Relaxed structures: Fr2KYBr6

In Fr2KYBr6, every Br atom was replaced by Cl or I. Each began in the structure of Fr2KYBr6, and the atoms and the lattice relaxed within its symmetry.

Fr2KYBr6 (Fm-3m), relaxed in LDA+SOC (our DFT code):
{"group": "Fm-3m", "cell": {"a": 11.391}, "sites": [["Br", "24e", 0, 0, 0.2613], ["Fr", "8c", 0.25, 0.25, 0.25], ["K", "4a", 0, 0, 0], ["Y", "4b", 0, 0, 0.5]]}

Fr2KYBr6 (Fm-3m), relaxed in r2SCAN+SOC (our DFT code):
{"group": "Fm-3m", "cell": {"a": 11.798}, "sites": [["Br", "24e", 0, 0, 0.2643], ["Fr", "8c", 0.25, 0.25, 0.25], ["K", "4a", 0, 0, 0], ["Y", "4b", 0, 0, 0.5]]}

Fr2KYBr6 (Fm-3m), relaxed in MS1 (VASP):
{"group": "Fm-3m", "cell": {"a": 11.928}, "sites": [["Br", "24e", 0, 0, 0.2657], ["Fr", "8c", 0.25, 0.25, 0.25], ["K", "4a", 0, 0, 0], ["Y", "4b", 0, 0, 0.5]]}

Fr2KYCl6 (Fm-3m), relaxed in PBEsol (VASP):
{"group": "Fm-3m", "cell": {"a": 11.115}, "sites": [["Cl", "24e", 0, 0, 0.2658], ["Fr", "8c", 0.25, 0.25, 0.25], ["K", "4a", 0, 0, 0], ["Y", "4b", 0, 0, 0.5]]}

Fr2KYCl6 (Fm-3m), relaxed in LDA+SOC (our DFT code):
{"group": "Fm-3m", "cell": {"a": 10.856}, "sites": [["Cl", "24e", 0, 0, 0.2629], ["Fr", "8c", 0.25, 0.25, 0.25], ["K", "4a", 0, 0, 0], ["Y", "4b", 0, 0, 0.5]]}

Fr2KYCl6 (Fm-3m), relaxed in r2SCAN+SOC (our DFT code):
{"group": "Fm-3m", "cell": {"a": 11.227}, "sites": [["Cl", "24e", 0, 0, 0.2659], ["Fr", "8c", 0.25, 0.25, 0.25], ["K", "4a", 0, 0, 0], ["Y", "4b", 0, 0, 0.5]]}

Fr2KYCl6 (Fm-3m), relaxed in MS1 (VASP):
{"group": "Fm-3m", "cell": {"a": 11.335}, "sites": [["Cl", "24e", 0, 0, 0.2672], ["Fr", "8c", 0.25, 0.25, 0.25], ["K", "4a", 0, 0, 0], ["Y", "4b", 0, 0, 0.5]]}

Fr2KYI6 (Fm-3m), relaxed in PBEsol (VASP):
{"group": "Fm-3m", "cell": {"a": 12.512}, "sites": [["Fr", "8c", 0.25, 0.25, 0.25], ["I", "24e", 0, 0, 0.2623], ["K", "4a", 0, 0, 0], ["Y", "4b", 0, 0, 0.5]]}

Fr2KYI6 (Fm-3m), relaxed in LDA+SOC (our DFT code):
{"group": "Fm-3m", "cell": {"a": 12.221}, "sites": [["Fr", "8c", 0.25, 0.25, 0.25], ["I", "24e", 0, 0, 0.2596], ["K", "4a", 0, 0, 0], ["Y", "4b", 0, 0, 0.5]]}

Fr2KYI6 (Fm-3m), relaxed in r2SCAN+SOC (our DFT code):
{"group": "Fm-3m", "cell": {"a": 12.698}, "sites": [["Fr", "8c", 0.25, 0.25, 0.25], ["I", "24e", 0, 0, 0.2627], ["K", "4a", 0, 0, 0], ["Y", "4b", 0, 0, 0.5]]}

Fr2KYI6 (Fm-3m), relaxed in MS1 (VASP):
{"group": "Fm-3m", "cell": {"a": 12.848}, "sites": [["Fr", "8c", 0.25, 0.25, 0.25], ["I", "24e", 0, 0, 0.2643], ["K", "4a", 0, 0, 0], ["Y", "4b", 0, 0, 0.5]]}

Fr2KYI6 (Fm-3m), held on the lattice of Fr2KYBr6, relaxed in r2SCAN (our DFT code):
{"group": "Fm-3m", "cell": {"a": 11.803}, "sites": [["Fr", "8c", 0.25, 0.25, 0.25], ["I", "24e", 0, 0, 0.2554], ["K", "4a", 0, 0, 0], ["Y", "4b", 0, 0, 0.5]]}

Fr2KYI6 (Fm-3m), held on the lattice of Fr2KYBr6, relaxed in PBEsol (VASP):
{"group": "Fm-3m", "cell": {"a": 11.667}, "sites": [["Fr", "8c", 0.25, 0.25, 0.25], ["I", "24e", 0, 0, 0.2552], ["K", "4a", 0, 0, 0], ["Y", "4b", 0, 0, 0.5]]}

Fr2KYI6 (Fm-3m), held on the lattice of Fr2KYBr6, relaxed in LDA+SOC (our DFT code):
{"group": "Fm-3m", "cell": {"a": 11.391}, "sites": [["Fr", "8c", 0.25, 0.25, 0.25], ["I", "24e", 0, 0, 0.2534], ["K", "4a", 0, 0, 0], ["Y", "4b", 0, 0, 0.5]]}

Fr2KYI6 (Fm-3m), held on the lattice of Fr2KYBr6, relaxed in r2SCAN+SOC (our DFT code):
{"group": "Fm-3m", "cell": {"a": 11.798}, "sites": [["Fr", "8c", 0.25, 0.25, 0.25], ["I", "24e", 0, 0, 0.2554], ["K", "4a", 0, 0, 0], ["Y", "4b", 0, 0, 0.5]]}

Fr2KYI6 (Fm-3m), held on the lattice of Fr2KYBr6, relaxed in MS1 (VASP):
{"group": "Fm-3m", "cell": {"a": 11.931}, "sites": [["Fr", "8c", 0.25, 0.25, 0.25], ["I", "24e", 0, 0, 0.2566], ["K", "4a", 0, 0, 0], ["Y", "4b", 0, 0, 0.5]]}
